Relaxed structures: F-43m ZnS(100) on Cmcm Ta3N5(110)

4 cells of ZnS(100) on 1 of Ta3N5(110), with [010] along [1-10]; the film is strained by +1.9% and −4.4% in the plane and +1.7% along its normal. The learned potential PET-MAD placed the film on the substrate, for up to three pairs of terminations. DFT then relaxed up to 6 Å on each side of the interface, with the rest of the substrate held and the rest of the film rigid, and the same atoms of each slab alone.

The strained slab of F-43m ZnS(100) alone (28 S and 28 Zn atoms), relaxed in r2SCAN+rVV10:
56
Lattice="5.4743 0 0 0 10.272 0 0 0 30.24" pbc="T T F"
Zn 4.41 0.993 6.666
Zn 4.41 6.13 6.664
S 2.896 2.453 6.883
S 0.455 4.673 6.88
S 2.896 7.589 6.882
S 0.454 9.809 6.881
Zn 1.676 0.993 8.269
Zn 4.415 3.561 8.311
Zn 1.676 6.129 8.268
Zn 4.414 8.697 8.311
S 0.303 2.259 9.668
S 3.048 4.863 9.667
S 0.302 7.394 9.667
S 3.048 9.999 9.667
Zn 4.413 0.992 11.039
Zn 1.675 3.561 11.018
Zn 4.413 6.128 11.039
Zn 1.675 8.696 11.018
S 3.042 2.275 12.391
S 0.305 4.843 12.391
S 3.042 7.411 12.391
S 0.305 9.979 12.391
Zn 1.673 0.991 13.756
Zn 4.41 3.559 13.756
Zn 1.673 6.127 13.756
Zn 4.41 8.695 13.756
S 0.305 2.275 15.121
S 3.042 4.843 15.121
S 0.305 7.411 15.121
S 3.042 9.979 15.121
Zn 4.41 0.991 16.486
Zn 1.673 3.559 16.486
Zn 4.41 6.127 16.486
Zn 1.673 8.695 16.486
S 3.042 2.275 17.851
S 0.305 4.843 17.851
S 3.042 7.411 17.851
S 0.305 9.979 17.851
Zn 1.674 0.991 19.216
Zn 4.41 3.559 19.194
Zn 1.674 6.127 19.216
Zn 4.41 8.695 19.194
S 0.299 2.294 20.575
S 3.048 4.825 20.575
S 0.299 7.43 20.575
S 3.048 9.961 20.575
Zn 4.41 0.993 21.926
Zn 4.41 6.129 21.926
Zn 1.672 3.561 21.967
Zn 1.672 8.697 21.967
S 2.896 2.106 23.356
S 0.454 5.019 23.357
S 2.896 7.242 23.356
S 0.454 10.155 23.357
Zn 4.412 3.563 23.576
Zn 4.412 8.699 23.576

The interface (70 N, 28 S, 42 Ta and 28 Zn atoms), relaxed in r2SCAN+rVV10:
168
Lattice="5.4743 0 0 0 10.272 0 0 0 60.48" pbc="T T F"
N 0.017 5.902 7.848
N 0.022 9.509 7.851
N 0.725 2.568 8.152
Ta 0.86 7.705 8.385
Ta 1.366 0.642 8.57
Ta 1.364 4.5 8.569
N 2.422 6.398 8.692
N 2.427 9.009 8.687
N 3.303 3.927 9.047
N 3.302 1.212 9.052
Ta 4.069 5.758 9.328
Ta 4.071 9.65 9.329
Ta 4.644 2.568 9.604
N 5.16 7.705 9.876
N 0.367 0.751 10.138
N 0.366 4.384 10.137
N 3.914 5.898 11.443
N 3.913 9.512 11.442
N 4.569 2.568 11.698
Ta 4.955 7.702 11.902
Ta 0.092 0.607 12.13
Ta 0.092 4.526 12.13
N 0.919 6.36 12.483
N 0.922 9.046 12.483
N 1.83 1.224 12.75
N 1.83 3.912 12.75
Ta 2.659 5.753 13.064
Ta 2.659 9.655 13.064
Ta 3.265 2.568 13.293
N 3.649 7.704 13.438
N 4.333 0.757 13.697
N 4.333 4.379 13.697
N 2.53 5.893 15.086
N 2.53 9.515 15.086
N 3.214 2.568 15.345
Ta 3.597 7.704 15.49
Ta 4.203 0.617 15.719
Ta 4.203 4.519 15.719
N 5.033 6.36 16.033
N 5.033 9.048 16.033
N 0.459 1.224 16.374
N 0.459 3.912 16.374
Ta 1.289 5.753 16.687
Ta 1.289 9.655 16.687
Ta 1.895 2.568 16.917
N 2.278 7.704 17.062
N 2.962 0.757 17.32
N 2.962 4.379 17.32
N 1.159 5.893 18.709
N 1.159 9.515 18.709
N 1.843 2.568 18.968
Ta 2.226 7.704 19.113
Ta 2.832 0.617 19.342
Ta 2.832 4.519 19.342
N 3.662 6.36 19.656
N 3.662 9.048 19.656
N 4.563 1.224 19.997
N 4.563 3.912 19.997
Ta 5.392 5.753 20.311
Ta 5.392 9.655 20.311
Ta 0.524 2.568 20.54
N 0.907 7.704 20.685
N 1.591 0.757 20.944
N 1.591 4.379 20.944
N 5.263 5.893 22.333
N 5.263 9.515 22.333
N 0.472 2.568 22.591
Ta 0.856 7.704 22.737
Ta 1.462 0.617 22.966
Ta 1.462 4.519 22.966
N 2.291 6.36 23.28
N 2.291 9.048 23.28
N 3.192 1.224 23.62
N 3.192 3.912 23.62
Ta 4.021 5.753 23.934
Ta 4.021 9.655 23.934
Ta 4.627 2.568 24.163
N 5.011 7.704 24.308
N 0.221 0.757 24.567
N 0.221 4.379 24.567
N 3.892 5.893 25.956
N 3.892 9.515 25.956
N 4.576 2.568 26.215
Ta 4.959 7.704 26.36
Ta 0.091 0.617 26.589
Ta 0.091 4.519 26.589
N 0.914 6.362 26.908
N 0.913 9.052 26.902
N 1.819 1.228 27.201
N 1.832 3.92 27.188
Ta 2.652 5.756 27.543
Ta 2.654 9.658 27.548
Ta 3.251 2.565 27.727
N 3.607 7.702 27.931
N 4.303 0.767 28.196
N 4.335 4.372 28.207
N 2.464 5.849 29.564
N 2.474 9.541 29.555
N 3.101 2.62 29.752
Ta 3.529 7.727 30.012
Ta 4.217 4.53 30.248
Ta 4.175 0.595 30.255
N 4.997 6.367 30.478
N 4.965 9.063 30.593
N 0.43 1.268 30.711
N 0.385 3.932 30.972
Ta 1.313 5.848 31.123
Ta 1.944 2.525 31.235
Ta 1.321 9.661 31.166
N 2.108 7.712 31.456
N 2.817 0.843 31.801
N 2.867 4.329 31.925
Zn 3.824 4.65 33.532
S 0.176 6.018 33.525
S 0.39 9.899 33.504
Zn 5.116 8.156 34.616
Zn 1.767 0.46 35.047
Zn 1.529 5.68 35.299
S 0.583 2.171 35.944
S 3.344 4.543 35.882
S 3.447 9.591 36.018
S 0.573 7.288 36.524
Zn 4.757 0.82 37.298
Zn 1.933 3.191 37.432
Zn 4.594 5.791 37.498
Zn 2.111 8.616 37.623
S 3.381 2.029 38.784
S 0.624 4.579 38.807
S 0.582 9.835 38.841
S 3.356 7.154 38.881
Zn 1.984 0.764 40.194
Zn 4.721 3.332 40.194
Zn 1.984 5.9 40.194
Zn 4.721 8.468 40.194
S 0.616 2.048 41.559
S 3.353 4.616 41.559
S 0.616 7.184 41.559
S 3.353 9.752 41.559
Zn 4.721 0.764 42.924
Zn 1.984 3.332 42.924
Zn 4.721 5.9 42.924
Zn 1.984 8.468 42.924
S 3.353 2.048 44.289
S 0.616 4.616 44.289
S 3.353 7.184 44.289
S 0.616 9.752 44.289
Zn 1.984 0.764 45.654
Zn 4.721 3.332 45.654
Zn 1.984 5.9 45.654
Zn 4.721 8.468 45.654
S 0.616 2.049 47.029
S 3.354 4.618 47.003
S 0.616 7.185 47.029
S 3.354 9.754 47.003
Zn 4.699 0.754 48.381
Zn 2.005 3.346 48.379
Zn 4.699 5.89 48.381
Zn 2.005 8.482 48.379
S 0.619 4.62 49.73
S 0.619 9.756 49.73
S 3.353 2.052 49.778
S 3.353 7.188 49.778
Zn 1.677 1.08 51.046
Zn 5.036 3.029 51.043
Zn 1.677 6.216 51.046
Zn 5.036 8.165 51.043
S 0.611 2.048 52.662
S 0.611 7.184 52.662

The strained slab of F-43m ZnS(100) alone (28 S and 28 Zn atoms), relaxed in r2SCAN+rVV10:
56
Lattice="5.4743 0 0 0 10.272 0 0 0 33.6" pbc="T T F"
S 0.606 4.627 7.045
S 0.606 9.764 7.045
Zn 1.658 0.456 8.676
Zn 5.037 3.652 8.675
Zn 1.657 5.591 8.677
Zn 5.037 8.789 8.675
S 3.345 4.621 9.945
S 3.346 9.757 9.945
S 0.609 2.054 10.001
S 0.608 7.191 10.001
Zn 4.689 0.781 11.347
Zn 2.001 3.327 11.348
Zn 4.688 5.916 11.347
Zn 2.002 8.464 11.348
S 3.344 2.052 12.719
S 0.607 4.621 12.697
S 3.344 7.189 12.719
S 0.607 9.757 12.697
Zn 1.975 0.768 14.069
Zn 4.712 3.337 14.069
Zn 1.975 5.904 14.069
Zn 4.712 8.473 14.069
S 0.607 2.053 15.434
S 3.344 4.62 15.434
S 0.607 7.189 15.434
S 3.344 9.757 15.434
Zn 4.712 0.768 16.8
Zn 1.975 3.337 16.8
Zn 4.712 5.904 16.8
Zn 1.975 8.473 16.8
S 3.344 2.053 18.165
S 0.607 4.62 18.165
S 3.344 7.189 18.165
S 0.607 9.757 18.165
Zn 1.975 0.768 19.53
Zn 4.712 3.337 19.53
Zn 1.975 5.904 19.53
Zn 4.712 8.473 19.53
S 0.607 2.053 20.905
S 3.345 4.622 20.879
S 0.607 7.189 20.905
S 3.345 9.758 20.879
Zn 4.69 0.758 22.257
Zn 1.996 3.35 22.255
Zn 4.69 5.895 22.257
Zn 1.996 8.486 22.255
S 0.61 4.624 23.606
S 0.61 9.76 23.606
S 3.344 2.056 23.654
S 3.344 7.193 23.654
Zn 1.668 1.084 24.922
Zn 5.027 3.033 24.919
Zn 1.668 6.22 24.922
Zn 5.027 8.169 24.919
S 0.602 2.053 26.538
S 0.602 7.189 26.538
